Relaxed structures from a DFT study of the Ag vacancy at the 1/2⟨110⟩ edge dislocation in Ag (Fm-3m)

They can include metastable forms and reference structures, such as a clean host or a free molecule. Learned potentials proposed many of the starting structures, and made any amorphous part.

The defect in the dipole's cell (Ag743), relaxed in PBEsol with the first 502 atoms held:
743
Lattice="44.7243 0 0 0.0742 28.0606 2.4825 0 0 9.93" pbc="T T T"
Ag 17.828 1.309 0.727
Ag 14.84 1.382 0.706
Ag 21.371 8.113 0.733
Ag 26.768 0.944 0.816
Ag 29.738 0.881 0.825
Ag 32.713 0.858 0.827
Ag 35.686 0.871 0.828
Ag 38.652 0.923 0.821
Ag 41.619 1.02 0.801
Ag 23.794 1.052 0.793
Ag 20.813 1.187 0.76
Ag 2.205 8.219 0.763
Ag 18.615 8.267 0.823
Ag 4.942 8.344 0.886
Ag 15.89 8.344 0.969
Ag 7.666 8.354 1.034
Ag 10.408 8.318 1.119
Ag 13.159 8.323 1.093
Ag 7.291 3.689 1.427
Ag 10.323 3.689 1.405
Ag 13.361 3.683 1.412
Ag 16.388 3.652 1.448
Ag 22.384 3.413 1.539
Ag 1.283 3.509 1.516
Ag 19.396 3.549 1.497
Ag 4.277 3.631 1.471
Ag 28.517 10.221 1.529
Ag 31.339 10.193 1.513
Ag 34.165 10.188 1.512
Ag 36.99 10.206 1.524
Ag 39.812 10.262 1.542
Ag 28.304 3.215 1.581
Ag 31.247 3.175 1.585
Ag 34.188 3.17 1.587
Ag 37.128 3.201 1.586
Ag 25.353 3.294 1.567
Ag 40.073 3.27 1.574
Ag 43.03 3.377 1.551
Ag 25.702 10.288 1.553
Ag 22.903 10.407 1.585
Ag 42.62 10.367 1.566
Ag 20.121 10.562 1.635
Ag 39.712 17.345 1.584
Ag 25.831 17.373 1.585
Ag 17.342 10.686 1.708
Ag 23.053 17.515 1.652
Ag 20.268 17.665 1.696
Ag 17.464 17.769 1.726
Ag 14.562 10.723 1.789
Ag 8.808 5.973 2.09
Ag 11.844 5.965 2.076
Ag 14.892 5.957 2.115
Ag 32.773 19.72 2.148
Ag 17.975 5.896 2.209
Ag 5.738 5.956 2.161
Ag 30.025 19.703 2.204
Ag 35.52 19.691 2.205
Ag 41.464 5.625 2.344
Ag 23.972 5.651 2.331
Ag 44.409 5.737 2.311
Ag 21.005 5.773 2.288
Ag 2.676 5.865 2.253
Ag 32.761 12.556 2.338
Ag 27.299 19.698 2.344
Ag 38.246 19.675 2.345
Ag 29.819 5.511 2.363
Ag 32.726 5.492 2.366
Ag 35.631 5.503 2.367
Ag 38.542 5.545 2.361
Ag 26.904 5.562 2.354
Ag 27.154 12.611 2.386
Ag 29.958 12.569 2.353
Ag 35.565 12.558 2.35
Ag 38.371 12.588 2.378
Ag 24.356 12.707 2.422
Ag 41.173 12.672 2.41
Ag 21.567 12.853 2.458
Ag 18.78 12.996 2.5
Ag 24.57 19.807 2.48
Ag 40.269 26.726 2.541
Ag 25.29 26.754 2.535
Ag 22.306 26.885 2.501
Ag 19.326 27.015 2.471
Ag 16.354 27.112 2.452
Ag 15.985 13.076 2.55
Ag 21.801 19.961 2.551
Ag 18.983 20.08 2.573
Ag 31.277 26.631 2.572
Ag 34.289 26.625 2.573
Ag 37.287 26.649 2.564
Ag 28.276 26.666 2.561
Ag 19.32 1.252 3.226
Ag 13.339 1.399 3.183
Ag 16.335 1.353 3.197
Ag 31.307 7.837 3.17
Ag 34.17 7.833 3.171
Ag 25.595 7.933 3.179
Ag 28.447 7.867 3.174
Ag 37.033 7.854 3.174
Ag 39.893 7.911 3.177
Ag 22.768 8.042 3.195
Ag 42.737 8.008 3.181
Ag 0.821 8.142 3.21
Ag 28.582 14.949 3.192
Ag 31.373 14.935 3.154
Ag 34.161 14.929 3.153
Ag 36.953 14.933 3.188
Ag 25.787 15.014 3.243
Ag 39.749 14.986 3.238
Ag 28.253 0.907 3.305
Ag 31.225 0.865 3.309
Ag 34.2 0.86 3.31
Ag 37.169 0.891 3.308
Ag 25.282 0.993 3.289
Ag 40.134 0.966 3.295
Ag 22.304 1.118 3.26
Ag 43.105 1.082 3.269
Ag 19.987 8.192 3.252
Ag 3.578 8.291 3.299
Ag 22.998 15.146 3.287
Ag 20.211 15.298 3.324
Ag 17.251 8.322 3.375
Ag 6.304 8.363 3.445
Ag 17.415 15.407 3.36
Ag 20.63 22.358 3.43
Ag 17.692 22.455 3.404
Ag 14.527 8.338 3.522
Ag 23.609 22.231 3.481
Ag 9.034 8.334 3.572
Ag 11.785 8.315 3.603
Ag 26.657 22.117 3.568
Ag 38.895 22.092 3.571
Ag 29.737 22.073 3.653
Ag 32.779 22.068 3.678
Ag 35.819 22.06 3.653
Ag 5.781 3.67 3.93
Ag 8.806 3.692 3.894
Ag 11.843 3.686 3.887
Ag 14.876 3.675 3.91
Ag 32.771 17.316 3.92
Ag 35.542 17.3 3.949
Ag 23.871 3.349 4.037
Ag 41.549 3.32 4.047
Ag 44.516 3.442 4.017
Ag 20.892 3.481 4.002
Ag 2.778 3.575 3.977
Ag 17.894 3.609 3.955
Ag 27.108 10.249 4.022
Ag 29.928 10.204 4.002
Ag 32.752 10.188 3.993
Ag 35.578 10.193 3.999
Ag 38.402 10.228 4.015
Ag 24.3 10.341 4.05
Ag 41.218 10.309 4.035
Ag 27.222 17.332 4.026
Ag 30.001 17.311 3.951
Ag 38.321 17.31 4.025
Ag 26.83 3.249 4.058
Ag 29.776 3.19 4.066
Ag 32.718 3.168 4.068
Ag 35.658 3.181 4.069
Ag 38.599 3.23 4.064
Ag 44.016 10.436 4.065
Ag 21.511 10.482 4.09
Ag 24.442 17.438 4.104
Ag 18.733 10.634 4.151
Ag 15.952 10.715 4.233
Ag 21.663 17.594 4.159
Ag 18.868 17.723 4.195
Ag 22.225 24.591 4.223
Ag 19.252 24.716 4.192
Ag 13.175 10.72 4.3
Ag 31.262 24.349 4.346
Ag 34.299 24.343 4.347
Ag 28.23 24.369 4.316
Ag 37.328 24.352 4.319
Ag 25.218 24.456 4.268
Ag 16.433 5.937 4.64
Ag 7.278 5.972 4.6
Ag 10.327 5.968 4.559
Ag 13.363 5.963 4.571
Ag 31.397 19.716 4.645
Ag 34.149 19.71 4.645
Ag 19.499 5.839 4.736
Ag 4.199 5.92 4.693
Ag 28.363 5.532 4.842
Ag 31.273 5.498 4.847
Ag 34.178 5.494 4.849
Ag 37.086 5.52 4.848
Ag 25.441 5.602 4.827
Ag 40.001 5.581 4.837
Ag 22.495 5.708 4.795
Ag 42.932 5.678 4.812
Ag 1.173 5.801 4.769
Ag 31.359 12.56 4.825
Ag 34.163 12.555 4.823
Ag 36.968 12.568 4.845
Ag 28.661 19.69 4.751
Ag 36.885 19.673 4.752
Ag 28.556 12.584 4.85
Ag 39.773 12.623 4.877
Ag 25.754 12.651 4.886
Ag 22.96 12.776 4.922
Ag 25.937 19.738 4.901
Ag 17.839 27.069 4.942
Ag 20.174 12.93 4.96
Ag 17.383 13.045 5.007
Ag 23.192 19.886 5.006
Ag 20.397 20.026 5.048
Ag 26.782 26.703 5.033
Ag 38.779 26.68 5.037
Ag 23.798 26.817 5.001
Ag 20.815 26.952 4.968
Ag 29.774 26.643 5.051
Ag 32.783 26.625 5.056
Ag 35.791 26.632 5.053
Ag 32.767 14.932 5.63
Ag 35.556 14.927 5.65
Ag 20.813 1.187 5.725
Ag 17.828 1.309 5.692
Ag 14.84 1.382 5.671
Ag 29.877 7.848 5.654
Ag 32.739 7.832 5.652
Ag 35.602 7.84 5.655
Ag 27.019 7.895 5.659
Ag 38.464 7.878 5.658
Ag 24.177 7.982 5.667
Ag 41.318 7.954 5.66
Ag 21.371 8.113 5.698
Ag 44.147 8.07 5.673
Ag 2.206 8.219 5.728
Ag 29.979 14.938 5.652
Ag 38.352 14.95 5.695
Ag 27.184 14.973 5.7
Ag 24.391 15.073 5.749
Ag 26.768 0.944 5.781
Ag 29.738 0.881 5.79
Ag 32.713 0.858 5.792
Ag 35.686 0.87 5.793
Ag 38.651 0.923 5.786
Ag 41.619 1.02 5.766
Ag 23.794 1.052 5.758
Ag 18.615 8.267 5.788
Ag 21.605 15.224 5.789
Ag 18.814 15.36 5.824
Ag 4.942 8.344 5.851
Ag 15.89 8.344 5.934
Ag 22.113 22.297 5.934
Ag 19.157 22.411 5.897
Ag 7.666 8.354 5.999
Ag 25.123 22.168 6.002
Ag 10.408 8.318 6.084
Ag 13.159 8.323 6.058
Ag 28.201 22.086 6.099
Ag 37.353 22.067 6.1
Ag 31.261 22.07 6.155
Ag 34.295 22.064 6.155
Ag 4.277 3.631 6.436
Ag 7.291 3.689 6.392
Ag 10.324 3.689 6.37
Ag 13.361 3.683 6.378
Ag 16.388 3.652 6.413
Ag 31.386 17.315 6.411
Ag 34.156 17.31 6.41
Ag 28.304 3.215 6.546
Ag 25.353 3.294 6.532
Ag 40.073 3.27 6.54
Ag 22.384 3.413 6.504
Ag 43.03 3.377 6.516
Ag 1.283 3.509 6.481
Ag 19.396 3.549 6.462
Ag 28.517 10.221 6.494
Ag 31.34 10.193 6.478
Ag 34.165 10.188 6.477
Ag 36.99 10.206 6.489
Ag 25.702 10.289 6.518
Ag 39.812 10.262 6.507
Ag 42.62 10.367 6.531
Ag 28.612 17.314 6.467
Ag 36.931 17.296 6.466
Ag 39.712 17.345 6.549
Ag 25.831 17.373 6.55
Ag 31.247 3.175 6.55
Ag 34.188 3.17 6.552
Ag 37.128 3.201 6.55
Ag 22.903 10.407 6.55
Ag 20.121 10.562 6.6
Ag 23.053 17.515 6.617
Ag 17.343 10.687 6.673
Ag 20.268 17.665 6.661
Ag 17.464 17.769 6.691
Ag 23.719 24.522 6.727
Ag 20.736 24.657 6.689
Ag 17.773 24.765 6.664
Ag 14.563 10.723 6.754
Ag 32.781 24.347 6.833
Ag 35.816 24.342 6.819
Ag 26.722 24.403 6.775
Ag 29.744 24.354 6.817
Ag 38.835 24.379 6.779
Ag 11.843 5.965 7.041
Ag 5.738 5.956 7.126
Ag 8.807 5.973 7.055
Ag 14.893 5.957 7.08
Ag 32.773 19.72 7.113
Ag 2.676 5.865 7.218
Ag 17.974 5.896 7.174
Ag 30.026 19.703 7.169
Ag 35.52 19.691 7.17
Ag 29.819 5.511 7.328
Ag 32.726 5.492 7.331
Ag 35.631 5.503 7.332
Ag 38.542 5.546 7.326
Ag 26.904 5.562 7.319
Ag 41.464 5.625 7.309
Ag 23.972 5.651 7.296
Ag 44.409 5.737 7.276
Ag 21.005 5.773 7.252
Ag 29.958 12.569 7.318
Ag 32.761 12.556 7.303
Ag 35.565 12.558 7.314
Ag 38.371 12.589 7.343
Ag 27.299 19.698 7.309
Ag 38.246 19.675 7.31
Ag 27.154 12.611 7.351
Ag 24.356 12.707 7.386
Ag 41.173 12.673 7.375
Ag 21.567 12.853 7.423
Ag 24.57 19.807 7.445
Ag 19.326 27.015 7.436
Ag 16.354 27.112 7.416
Ag 18.78 12.996 7.465
Ag 15.985 13.076 7.515
Ag 21.801 19.961 7.516
Ag 18.983 20.08 7.538
Ag 31.277 26.631 7.537
Ag 34.289 26.625 7.538
Ag 37.287 26.649 7.529
Ag 28.276 26.666 7.526
Ag 40.269 26.726 7.506
Ag 25.29 26.754 7.5
Ag 22.306 26.885 7.466
Ag 13.339 1.398 8.148
Ag 31.307 7.837 8.135
Ag 34.17 7.833 8.136
Ag 25.595 7.933 8.144
Ag 28.447 7.867 8.139
Ag 37.033 7.854 8.139
Ag 39.893 7.911 8.141
Ag 42.737 8.008 8.146
Ag 31.374 14.934 8.119
Ag 34.161 14.929 8.118
Ag 22.304 1.118 8.225
Ag 43.105 1.082 8.234
Ag 19.32 1.252 8.191
Ag 16.335 1.353 8.162
Ag 22.768 8.043 8.16
Ag 0.821 8.142 8.175
Ag 19.987 8.192 8.217
Ag 28.582 14.949 8.157
Ag 36.954 14.932 8.153
Ag 25.787 15.014 8.208
Ag 39.749 14.986 8.203
Ag 28.253 0.907 8.27
Ag 31.225 0.865 8.274
Ag 34.2 0.86 8.275
Ag 37.169 0.891 8.273
Ag 25.282 0.993 8.254
Ag 40.134 0.966 8.26
Ag 3.578 8.291 8.264
Ag 17.251 8.322 8.34
Ag 22.998 15.146 8.252
Ag 20.211 15.298 8.289
Ag 17.414 15.407 8.325
Ag 6.304 8.363 8.41
Ag 23.609 22.231 8.445
Ag 20.63 22.358 8.395
Ag 17.692 22.455 8.369
Ag 9.034 8.333 8.537
Ag 14.527 8.338 8.487
Ag 26.657 22.117 8.533
Ag 38.895 22.092 8.536
Ag 11.785 8.315 8.568
Ag 29.736 22.073 8.618
Ag 32.778 22.068 8.644
Ag 35.819 22.06 8.618
Ag 2.778 3.575 8.942
Ag 17.894 3.609 8.92
Ag 5.782 3.67 8.895
Ag 8.805 3.692 8.86
Ag 11.843 3.686 8.852
Ag 14.877 3.675 8.874
Ag 30 17.311 8.915
Ag 32.771 17.316 8.884
Ag 35.542 17.3 8.913
Ag 26.83 3.249 9.023
Ag 29.776 3.19 9.031
Ag 32.718 3.168 9.033
Ag 35.658 3.181 9.034
Ag 38.599 3.23 9.029
Ag 23.871 3.349 9.002
Ag 41.55 3.319 9.012
Ag 44.516 3.442 8.982
Ag 20.893 3.481 8.967
Ag 27.108 10.249 8.987
Ag 29.928 10.204 8.967
Ag 32.752 10.188 8.958
Ag 35.578 10.193 8.964
Ag 38.402 10.228 8.98
Ag 24.3 10.341 9.015
Ag 41.218 10.309 9
Ag 44.016 10.436 9.03
Ag 27.222 17.332 8.99
Ag 38.321 17.309 8.989
Ag 21.51 10.483 9.055
Ag 18.732 10.634 9.116
Ag 24.442 17.438 9.068
Ag 21.663 17.594 9.123
Ag 15.952 10.715 9.198
Ag 18.868 17.723 9.159
Ag 25.218 24.456 9.233
Ag 22.225 24.591 9.188
Ag 19.252 24.716 9.157
Ag 13.175 10.721 9.265
Ag 31.262 24.349 9.311
Ag 34.3 24.343 9.312
Ag 28.231 24.369 9.281
Ag 37.328 24.352 9.284
Ag 10.328 5.968 9.524
Ag 13.363 5.963 9.535
Ag 16.434 5.937 9.606
Ag 7.278 5.973 9.566
Ag 31.397 19.716 9.609
Ag 34.149 19.71 9.609
Ag 1.173 5.801 9.734
Ag 19.5 5.839 9.701
Ag 4.199 5.92 9.658
Ag 28.661 19.69 9.715
Ag 36.885 19.673 9.716
Ag 28.363 5.532 9.807
Ag 31.273 5.498 9.812
Ag 34.178 5.494 9.814
Ag 37.086 5.52 9.813
Ag 25.441 5.602 9.792
Ag 40.001 5.581 9.802
Ag 22.495 5.708 9.76
Ag 42.932 5.678 9.777
Ag 28.556 12.584 9.816
Ag 31.36 12.56 9.79
Ag 34.163 12.555 9.788
Ag 36.968 12.568 9.81
Ag 39.773 12.623 9.842
Ag 25.754 12.651 9.851
Ag 22.961 12.776 9.887
Ag 20.174 12.93 9.925
Ag 25.937 19.739 9.865
Ag 20.815 26.952 9.932
Ag 17.839 27.069 9.906
Ag 17.383 13.045 9.972
Ag 23.192 19.886 9.97
Ag 20.397 20.026 10.012
Ag 29.774 26.643 10.015
Ag 32.783 26.625 10.02
Ag 35.791 26.632 10.017
Ag 26.782 26.703 9.997
Ag 38.779 26.68 10.001
Ag 23.798 26.817 9.965
Ag 29.877 7.848 10.619
Ag 32.739 7.832 10.617
Ag 35.602 7.84 10.62
Ag 27.019 7.895 10.624
Ag 38.464 7.878 10.623
Ag 24.177 7.982 10.632
Ag 41.318 7.954 10.625
Ag 44.147 8.07 10.638
Ag 29.979 14.938 10.616
Ag 32.767 14.932 10.595
Ag 35.557 14.928 10.613
Ag 38.352 14.95 10.66
Ag 27.184 14.973 10.664
Ag 24.391 15.073 10.713
Ag 21.605 15.224 10.753
Ag 18.814 15.36 10.788
Ag 22.113 22.297 10.898
Ag 19.158 22.411 10.861
Ag 25.123 22.168 10.966
Ag 28.2 22.085 11.064
Ag 31.261 22.07 11.119
Ag 34.295 22.064 11.119
Ag 37.354 22.067 11.065
Ag 28.612 17.314 11.432
Ag 31.387 17.315 11.375
Ag 34.156 17.31 11.374
Ag 36.93 17.296 11.43
Ag 17.773 24.765 11.628
Ag 26.722 24.403 11.739
Ag 38.835 24.379 11.743
Ag 23.719 24.522 11.691
Ag 20.736 24.657 11.653
Ag 32.781 24.346 11.797
Ag 35.816 24.342 11.783
Ag 29.744 24.354 11.781
Ag 2.853 1.276 0.74
Ag 5.832 1.368 0.715
Ag 8.822 1.404 0.701
Ag 11.833 1.406 0.698
Ag 44.595 1.148 0.772
Ag 0.684 10.512 1.604
Ag 3.463 10.662 1.665
Ag 6.243 10.738 1.745
Ag 42.492 17.479 1.653
Ag 0.555 17.629 1.699
Ag 3.36 17.754 1.716
Ag 8.99 17.849 1.749
Ag 14.645 17.824 1.749
Ag 6.172 17.852 1.713
Ag 9.019 10.732 1.814
Ag 11.79 10.718 1.831
Ag 11.818 17.843 1.762
Ag 43.965 12.809 2.443
Ag 7.435 27.145 2.45
Ag 10.405 27.172 2.445
Ag 13.38 27.16 2.444
Ag 2.025 12.959 2.479
Ag 4.818 13.075 2.521
Ag 40.981 19.774 2.481
Ag 4.71 20.14 2.549
Ag 43.252 26.846 2.508
Ag 1.505 26.979 2.48
Ag 4.476 27.081 2.46
Ag 7.613 13.112 2.57
Ag 10.405 13.104 2.603
Ag 13.192 13.099 2.594
Ag 43.755 19.924 2.554
Ag 1.857 20.05 2.567
Ag 7.531 20.185 2.557
Ag 10.396 20.199 2.577
Ag 13.265 20.191 2.583
Ag 16.131 20.155 2.579
Ag 1.36 1.216 3.239
Ag 4.341 1.329 3.211
Ag 7.325 1.393 3.191
Ag 10.328 1.409 3.182
Ag 42.54 15.108 3.282
Ag 0.602 15.259 3.319
Ag 3.394 15.387 3.345
Ag 6.198 15.462 3.372
Ag 9.005 15.479 3.404
Ag 11.808 15.477 3.415
Ag 14.611 15.46 3.395
Ag 0.206 22.322 3.431
Ag 3.149 22.424 3.405
Ag 6.052 22.493 3.397
Ag 8.945 22.527 3.387
Ag 11.856 22.536 3.385
Ag 14.769 22.513 3.39
Ag 41.947 22.196 3.482
Ag 2.073 10.59 4.114
Ag 41.103 17.405 4.104
Ag 4.852 10.711 4.186
Ag 43.884 17.557 4.162
Ag 1.954 17.695 4.195
Ag 4.765 17.795 4.198
Ag 7.579 17.84 4.217
Ag 10.404 17.846 4.243
Ag 13.231 17.838 4.24
Ag 16.055 17.802 4.221
Ag 43.333 24.553 4.228
Ag 1.581 24.68 4.197
Ag 4.532 24.779 4.188
Ag 7.47 24.839 4.18
Ag 16.295 24.803 4.173
Ag 10.406 24.861 4.167
Ag 13.348 24.85 4.167
Ag 7.633 10.74 4.267
Ag 10.405 10.721 4.313
Ag 40.34 24.425 4.271
Ag 42.571 12.736 4.909
Ag 0.634 12.887 4.944
Ag 39.612 19.71 4.901
Ag 5.955 27.126 4.937
Ag 14.867 27.141 4.928
Ag 8.921 27.169 4.93
Ag 11.893 27.171 4.927
Ag 3.421 13.023 4.982
Ag 6.216 13.096 5.029
Ag 42.36 19.85 5.009
Ag 41.761 26.782 5.006
Ag 44.741 26.914 4.976
Ag 2.989 27.039 4.951
Ag 9.009 13.107 5.074
Ag 11.797 13.103 5.087
Ag 14.587 13.093 5.058
Ag 0.435 19.993 5.05
Ag 3.268 20.101 5.058
Ag 17.559 20.123 5.059
Ag 6.118 20.169 5.061
Ag 8.974 20.198 5.066
Ag 11.832 20.2 5.067
Ag 14.7 20.178 5.064
Ag 44.595 1.149 5.737
Ag 2.852 1.276 5.707
Ag 5.831 1.367 5.681
Ag 8.823 1.404 5.668
Ag 11.834 1.407 5.665
Ag 41.147 15.04 5.744
Ag 43.935 15.185 5.785
Ag 2 15.332 5.817
Ag 4.797 15.435 5.838
Ag 16.012 15.44 5.861
Ag 7.6 15.478 5.87
Ag 10.403 15.482 5.897
Ag 13.207 15.473 5.891
Ag 43.442 22.261 5.937
Ag 1.674 22.38 5.9
Ag 4.599 22.466 5.896
Ag 7.502 22.518 5.889
Ag 10.407 22.541 5.87
Ag 13.315 22.53 5.87
Ag 16.229 22.489 5.877
Ag 40.43 22.137 6.004
Ag 0.684 10.513 6.569
Ag 3.463 10.661 6.631
Ag 42.495 17.48 6.619
Ag 11.881 24.863 6.65
Ag 6.243 10.736 6.712
Ag 0.558 17.634 6.665
Ag 3.364 17.756 6.688
Ag 6.171 17.827 6.702
Ag 11.814 17.847 6.728
Ag 14.642 17.825 6.715
Ag 8.985 17.852 6.722
Ag 41.837 24.487 6.731
Ag 0.094 24.621 6.694
Ag 3.053 24.737 6.674
Ag 6.001 24.815 6.663
Ag 14.823 24.833 6.652
Ag 8.943 24.858 6.656
Ag 9.019 10.732 6.78
Ag 11.79 10.718 6.796
Ag 43.965 12.81 7.408
Ag 2.027 12.961 7.444
Ag 40.981 19.774 7.446
Ag 1.502 26.981 7.446
Ag 4.472 27.083 7.427
Ag 7.437 27.147 7.417
Ag 10.408 27.175 7.412
Ag 13.383 27.162 7.41
Ag 4.819 13.076 7.487
Ag 7.612 13.114 7.537
Ag 43.754 19.926 7.519
Ag 1.854 20.055 7.546
Ag 13.265 20.194 7.548
Ag 16.131 20.155 7.544
Ag 43.25 26.848 7.474
Ag 10.403 13.105 7.568
Ag 13.191 13.101 7.559
Ag 4.706 20.141 7.566
Ag 7.527 20.188 7.574
Ag 10.395 20.205 7.556
Ag 10.325 1.407 8.146
Ag 1.362 1.213 8.203
Ag 4.342 1.327 8.175
Ag 7.324 1.39 8.154
Ag 42.542 15.108 8.247
Ag 0.606 15.263 8.284
Ag 3.398 15.391 8.31
Ag 6.198 15.475 8.341
Ag 9.002 15.483 8.369
Ag 11.805 15.48 8.38
Ag 14.61 15.461 8.36
Ag 41.943 22.197 8.448
Ag 0.201 22.325 8.398
Ag 3.143 22.425 8.379
Ag 6.05 22.471 8.384
Ag 8.95 22.53 8.361
Ag 11.86 22.541 8.352
Ag 14.772 22.514 8.355
Ag 2.075 10.592 9.079
Ag 41.105 17.405 9.069
Ag 43.889 17.559 9.128
Ag 4.533 24.769 9.149
Ag 7.468 24.826 9.141
Ag 16.297 24.804 9.139
Ag 10.41 24.862 9.135
Ag 13.352 24.853 9.133
Ag 4.853 10.714 9.152
Ag 7.632 10.743 9.232
Ag 1.964 17.703 9.16
Ag 4.779 17.823 9.183
Ag 13.227 17.839 9.205
Ag 16.053 17.802 9.185
Ag 7.569 17.862 9.198
Ag 10.396 17.853 9.208
Ag 40.338 24.426 9.237
Ag 43.329 24.555 9.194
Ag 1.577 24.682 9.164
Ag 10.404 10.723 9.278
Ag 42.57 12.736 9.873
Ag 0.633 12.886 9.908
Ag 3.423 13.029 9.947
Ag 39.612 19.71 9.866
Ag 44.74 26.915 9.941
Ag 2.992 27.033 9.916
Ag 5.955 27.117 9.901
Ag 14.869 27.142 9.894
Ag 8.918 27.161 9.895
Ag 11.895 27.172 9.893
Ag 6.216 13.107 9.995
Ag 9.008 13.114 10.039
Ag 14.588 13.092 10.022
Ag 42.36 19.851 9.973
Ag 0.436 19.994 10.016
Ag 3.307 20.102 10.023
Ag 17.559 20.123 10.024
Ag 8.937 20.195 10.03
Ag 11.835 20.2 10.032
Ag 14.7 20.178 10.028
Ag 41.759 26.783 9.973
Ag 11.798 13.102 10.051
Ag 41.147 15.039 10.708
Ag 43.933 15.183 10.749
Ag 1.998 15.33 10.78
Ag 4.798 15.447 10.806
Ag 16.013 15.44 10.825
Ag 7.6 15.489 10.837
Ag 4.613 22.447 10.843
Ag 7.479 22.483 10.83
Ag 10.395 22.533 10.834
Ag 13.311 22.529 10.835
Ag 16.228 22.489 10.843
Ag 10.406 15.481 10.861
Ag 13.21 15.47 10.855
Ag 43.446 22.261 10.901
Ag 1.685 22.376 10.864
Ag 40.432 22.137 10.97
Ag 3.058 24.734 11.638
Ag 6.003 24.802 11.625
Ag 8.935 24.849 11.619
Ag 14.821 24.832 11.617
Ag 11.875 24.858 11.614
Ag 41.838 24.487 11.696
Ag 0.099 24.619 11.658
